Relaxed structures: Ti5Ga2C3

In Ti5Ga2C3, one Ga atom in 8 was replaced by Si or Zn. All runs used one cell of 40 atoms, in which the atoms and the lattice relaxed.

Si substituting for Ga in Ti5Ga2C3 (R-3m), 1 in 8, relaxed in r2SCAN:
{"group": "R3m", "cell": {"a": 6.148, "c": 47.136}, "sites": [["C", "3a", 0, 0, 0.0006], ["C", "3a", 0, 0, 0.1388], ["C", "3a", 0, 0, 0.8605], ["C", "9b", 0.0001, 0.5, 0.8605], ["C", "9b", 0.0006, 0.5003, 0.0004], ["C", "9b", 0.0007, 0.5004, 0.139], ["Ga", "3a", 0, 0, 0.5966], ["Ga", "9b", 0.0001, 0.5, 0.5965], ["Ga", "9b", 0.0067, 0.5034, 0.4036], ["Si", "3a", 0, 0, 0.4037], ["Ti", "3a", 0, 0, 0.2165], ["Ti", "3a", 0, 0, 0.3095], ["Ti", "3a", 0, 0, 0.4996], ["Ti", "3a", 0, 0, 0.6909], ["Ti", "3a", 0, 0, 0.7833], ["Ti", "9b", 0.1667, 0.3333, 0.5498], ["Ti", "9b", 0.167, 0.334, 0.833], ["Ti", "9b", 0.1672, 0.3343, 0.6429], ["Ti", "9b", 0.1672, 0.3343, 0.025], ["Ti", "9b", 0.1672, 0.3344, 0.116]]}

Si substituting for Ga in Ti5Ga2C3 (R-3m), 1 in 8, relaxed in PBEsol:
{"group": "R3m", "cell": {"a": 6.102, "c": 46.873}, "sites": [["C", "3a", 0, 0, 0.0007], ["C", "3a", 0, 0, 0.1389], ["C", "3a", 0, 0, 0.8603], ["C", "9b", 0.0001, 0.5, 0.8603], ["C", "9b", 0.0006, 0.5003, 0.0004], ["C", "9b", 0.0007, 0.5003, 0.1392], ["Ga", "3a", 0, 0, 0.5965], ["Ga", "9b", 0.0055, 0.5027, 0.4037], ["Ga", "9b", 0.1667, 0.3334, 0.9298], ["Si", "3a", 0, 0, 0.4038], ["Ti", "3a", 0, 0, 0.2164], ["Ti", "3a", 0, 0, 0.3095], ["Ti", "3a", 0, 0, 0.4997], ["Ti", "3a", 0, 0, 0.6909], ["Ti", "3a", 0, 0, 0.7834], ["Ti", "9b", 0.1667, 0.3334, 0.5497], ["Ti", "9b", 0.167, 0.334, 0.833], ["Ti", "9b", 0.1672, 0.3343, 0.6429], ["Ti", "9b", 0.1673, 0.3345, 0.1161], ["Ti", "9b", 0.1673, 0.3346, 0.025]]}

Zn substituting for Ga in Ti5Ga2C3 (R-3m), 1 in 8, relaxed in r2SCAN:
{"group": "R3m", "cell": {"a": 6.145, "c": 47.497}, "sites": [["C", "3a", 0, 0, 0], ["C", "3a", 0, 0, 0.1394], ["C", "3a", 0, 0, 0.8607], ["C", "9b", 0.0001, 0.5, 0.8607], ["C", "9b", 0.1667, 0.3335, 0.4728], ["C", "9b", 0.1668, 0.3335, 0.3331], ["Ga", "3a", 0, 0, 0.5964], ["Ga", "9b", 0.0002, 0.5001, 0.5964], ["Ga", "9b", 0.0016, 0.5008, 0.4035], ["Ti", "3a", 0, 0, 0.2166], ["Ti", "3a", 0, 0, 0.309], ["Ti", "3a", 0, 0, 0.5001], ["Ti", "3a", 0, 0, 0.6906], ["Ti", "3a", 0, 0, 0.7836], ["Ti", "9b", 0.0001, 0.5, 0.2166], ["Ti", "9b", 0.0002, 0.5001, 0.5001], ["Ti", "9b", 0.1667, 0.3334, 0.6424], ["Ti", "9b", 0.167, 0.334, 0.117], ["Ti", "9b", 0.1673, 0.3346, 0.0239], ["Zn", "3a", 0, 0, 0.4036]]}

Zn substituting for Ga in Ti5Ga2C3 (R-3m), 1 in 8, relaxed in PBEsol:
{"group": "R3m", "cell": {"a": 6.1, "c": 47.222}, "sites": [["C", "3a", 0, 0, 0.1394], ["C", "3a", 0, 0, 0.8605], ["C", "3a", 0, 0, 0], ["C", "9b", 0, 0.5, 0.8604], ["C", "9b", 0.0001, 0.5, 0.0001], ["C", "9b", 0.1667, 0.3334, 0.4728], ["Ga", "3a", 0, 0, 0.4036], ["Ga", "9b", 0.1667, 0.3334, 0.737], ["Ga", "9b", 0.1677, 0.3355, 0.9297], ["Ti", "3a", 0, 0, 0.2163], ["Ti", "3a", 0, 0, 0.3094], ["Ti", "3a", 0, 0, 0.4999], ["Ti", "3a", 0, 0, 0.6909], ["Ti", "3a", 0, 0, 0.7835], ["Ti", "9b", 0, 0.5, 0.6909], ["Ti", "9b", 0.0005, 0.5002, 0.2163], ["Ti", "9b", 0.001, 0.5005, 0.3094], ["Ti", "9b", 0.1667, 0.3334, 0.1169], ["Ti", "9b", 0.1668, 0.3336, 0.8332], ["Zn", "3a", 0, 0, 0.5963]]}
